Relaxed surfaces of FeCoNi2 (I4/mmm)

Miller indices refer to the conventional cell with roughly a = 3.5 Å, c = 7.2 Å. A slab's termination, or an adsorbate's site, needn't be the most stable one. Unless it was free, the lattice is the bulk crystal's, which may come from another functional.

A (112) slab (6 Co, 6 Fe and 12 Ni atoms, net moment 36.8 μB), relaxed in r2SCAN:
24
Lattice="4.3473 0 0 0 4.9266 0 0 0 24.2885" pbc="T T F"
Fe 0.03 0 7.115
Ni 2.195 1.246 7.095
Co 0.039 2.463 7.137
Ni 2.195 3.681 7.095
Co 2.945 0 9.072
Ni 0.772 1.23 9.097
Fe 2.944 2.463 9.1
Ni 0.772 3.697 9.097
Fe 1.553 0 11.137
Ni 3.723 1.23 11.124
Co 1.552 2.463 11.135
Ni 3.723 3.697 11.124
Co 0.164 0 13.153
Ni 2.34 1.233 13.165
Fe 0.162 2.463 13.151
Ni 2.34 3.693 13.165
Fe 3.119 0 15.188
Ni 0.944 1.234 15.191
Co 3.118 2.463 15.217
Ni 0.944 3.693 15.191
Co 1.676 0 17.152
Ni 3.868 1.218 17.193
Fe 1.685 2.463 17.174
Ni 3.868 3.709 17.193

A (001) slab (3 Co, 3 Fe and 6 Ni atoms, net moment 18.6 μB), relaxed in r2SCAN with the first 4 atoms held:
12
Lattice="3.4837 0 0 0 3.4837 0 0 0 23.095" pbc="T T F"
Co 0 0 10.652
Fe 1.742 1.742 10.652
Ni 1.742 0 12.443
Ni 0 1.742 12.443
Fe 0 0 7.055
Co 1.742 1.742 7.141
Ni 1.742 0 8.844
Ni 0 1.742 8.844
Fe 0 0 14.233
Co 1.742 1.742 14.25
Ni 1.742 0 15.948
Ni 0 1.742 15.948

A (111) slab (18 Co, 18 Fe and 36 Ni atoms, net moment 112 μB), relaxed in r2SCAN:
72
Lattice="4.9266 0 0 0 15.1513 0 0 0 24.6226" pbc="T T F"
Fe 0 15.121 7.174
Co 2.463 15.116 7.202
Ni 1.235 5.485 7.733
Ni 3.692 5.485 7.733
Ni 1.239 13.046 7.691
Ni 3.688 13.046 7.691
Co 0 3.436 8.305
Fe 2.463 3.41 8.279
Fe 0 10.979 8.277
Co 2.463 11.005 8.309
Ni 1.224 1.342 8.768
Ni 3.703 1.342 8.768
Ni 1.252 8.882 8.82
Ni 3.675 8.882 8.82
Co 2.463 6.808 9.345
Fe 0 6.826 9.366
Co 0 14.347 9.38
Fe 2.463 14.354 9.4
Ni 1.233 4.723 9.994
Ni 3.693 4.723 9.994
Ni 1.229 12.247 9.995
Ni 3.698 12.247 9.995
Co 2.463 2.607 10.545
Co 0 10.138 10.538
Fe 0 2.597 10.567
Fe 2.463 10.146 10.572
Ni 1.23 0.501 11.13
Ni 3.697 0.501 11.13
Ni 1.235 8.036 11.138
Ni 3.692 8.036 11.138
Co 0 5.98 11.738
Fe 0 13.56 11.746
Co 2.463 13.56 11.737
Fe 2.463 5.972 11.765
Ni 1.232 3.88 12.311
Ni 3.695 3.88 12.311
Ni 1.229 11.455 12.311
Ni 3.698 11.455 12.311
Co 0 1.779 12.885
Fe 2.463 1.787 12.857
Fe 0 9.35 12.877
Co 2.463 9.351 12.885
Ni 1.23 7.258 13.493
Ni 3.697 7.258 13.493
Ni 1.235 14.874 13.485
Ni 3.692 14.874 13.485
Fe 0 5.162 14.055
Co 2.463 5.153 14.078
Co 0 12.773 14.084
Fe 2.463 12.765 14.05
Ni 1.233 3.037 14.629
Ni 3.693 3.037 14.629
Ni 1.229 10.663 14.627
Ni 3.698 10.663 14.627
Co 0 8.564 15.243
Fe 2.463 8.557 15.223
Fe 0 0.933 15.257
Co 2.463 0.951 15.278
Ni 1.252 14.028 15.803
Ni 3.675 14.028 15.803
Ni 1.224 6.417 15.855
Ni 3.703 6.417 15.855
Co 0 4.323 16.318
Fe 2.463 4.349 16.344
Fe 0 11.932 16.345
Co 2.463 11.906 16.314
Ni 1.235 2.274 16.89
Ni 3.692 2.274 16.89
Ni 1.239 9.864 16.932
Ni 3.688 9.864 16.932
Fe 0 7.789 17.448
Co 2.463 7.794 17.421

A (110) slab (5 Co, 5 Fe and 10 Ni atoms, net moment 31.2 μB), relaxed in r2SCAN with the first 8 atoms held:
20
Lattice="4.3473 0 0 -1.5556 4.0594 0 0 0 25.225" pbc="T T F"
Co 0 0 10.765
Fe 1.396 2.03 10.765
Ni 2.174 0 11.997
Ni -0.778 2.03 11.997
Fe 0 0 13.228
Co 1.396 2.03 13.228
Ni 2.174 0 14.46
Ni -0.778 2.03 14.46
Ni 2.174 0 7.155
Ni -0.778 2.03 7.155
Fe 0 0 8.282
Co 1.396 2.03 8.251
Ni 2.174 0 9.535
Ni -0.778 2.03 9.535
Co 0 0 15.708
Fe 1.396 2.03 15.67
Ni 2.174 0 16.976
Ni -0.778 2.03 16.976
Co 1.396 2.03 18.013
Fe 0 0 18.053
